Relaxed point defects in AcIrP (P213)

Each is one defect in a periodic cell, named by the atoms that it adds and removes. Nearby atoms may have rearranged, and its site needn't be the most stable one. Unless it was free, the lattice is the bulk crystal's, which may come from another functional.

One Ac vacancy (Ac15Ir16P16), relaxed in r2SCAN:
47
Lattice="6.4305 -6.4305 -6.4305 6.4305 6.4305 -6.4305 6.4305 6.4305 6.4305" pbc="T T T"
P 10.717 0.972 -10.69
Ir 12.264 0.524 -9.017
P 13.935 2.102 -8.561
Ac 10.38 2.467 -7.186
Ir 13.439 3.765 -7.017
Ir 10.196 -0.587 -5.852
Ir 10.274 5.834 -5.907
Ir 16.611 5.81 -5.871
Ac 7.101 0.716 -5.711
P 8.601 4.286 -5.458
P 8.532 -2.131 -5.356
P 14.974 4.258 -5.349
P 10.688 1.081 -4.318
P 10.73 7.505 -4.329
Ac 5.761 -2.636 -3.972
Ac 12.106 3.95 -3.964
Ac 5.731 4.063 -4.009
Ir 15.453 2.628 -3.768
Ir 9.059 2.663 -3.838
Ir 15.524 9.023 -3.802
Ir 5.861 0.58 -2.671
Ir 12.24 0.56 -2.681
Ir 12.274 7.009 -2.665
Ac 8.889 5.761 -2.636
Ac 8.928 -0.726 -2.534
Ac 15.328 5.675 -2.481
Ac 2.422 -0.699 -2.367
P 7.504 2.167 -2.187
P 13.942 8.543 -2.173
P 13.833 2.171 -2.144
P 5.398 -1.092 -1.12
P 11.741 5.398 -1.092
P 5.338 5.311 -1.033
Ac 10.493 2.422 -0.699
Ac 3.795 2.458 -0.67
Ac 10.327 8.928 -0.726
Ir 7.01 3.76 -0.569
Ir 13.385 3.844 -0.597
Ir 13.421 10.18 -0.62
Ir 10.19 5.861 0.58
Ac 7.147 0.719 0.67
Ac 7.15 7.101 0.716
P 8.597 4.243 1.073
P 10.674 7.504 2.167
Ac 5.705 3.897 2.497
Ir 2.639 2.639 2.639
P 5.386 5.386 5.386

One Ir vacancy (Ac16Ir15P16), relaxed in r2SCAN:
47
Lattice="6.4305 -6.4305 -6.4305 6.4305 6.4305 -6.4305 6.4305 6.4305 6.4305" pbc="T T T"
Ir 12.304 0.567 -9.091
Ac 8.957 -0.671 -8.928
P 13.928 2.108 -8.415
Ac 10.363 2.526 -7.102
Ir 6.998 -2.66 -6.988
Ir 13.426 3.858 -6.971
Ir 10.289 -0.541 -5.866
Ir 10.201 5.873 -5.863
Ir 16.651 5.855 -5.86
Ac 7.08 0.724 -5.721
P 8.538 -1.985 -5.363
P 8.548 4.309 -5.353
P 14.999 4.316 -5.322
P 10.747 1.109 -4.293
P 10.876 7.498 -4.323
P 17.17 7.508 -4.313
Ac 5.79 -2.549 -3.886
Ac 5.717 3.914 -3.917
Ac 12.19 3.933 -3.904
Ir 15.49 2.648 -3.777
Ir 9.079 2.654 -3.801
Ir 15.514 9.06 -3.782
Ir 5.822 0.587 -2.659
Ac 8.947 -0.672 -2.577
Ir 12.286 0.57 -2.64
Ir 12.32 6.995 -2.572
Ac 8.975 5.79 -2.549
P 7.509 2.118 -2.171
P 13.939 2.118 -2.121
P 13.97 8.568 -2.114
P 5.338 -1.053 -1.08
P 11.78 5.338 -1.053
P 5.377 5.35 -1.093
Ac 10.345 2.514 -0.713
Ac 10.284 8.947 -0.672
Ac 3.881 2.545 -0.641
Ir 7.017 3.771 -0.609
Ir 13.431 10.221 -0.575
Ac 0.649 0.649 0.649
Ac 7.155 0.709 0.649
Ir 10.202 5.822 0.587
Ac 7.14 7.08 0.724
P 8.549 4.26 1.079
P 10.69 7.509 2.118
Ac 5.759 3.853 2.517
Ac 8.944 5.717 3.914
P 5.29 5.29 5.29
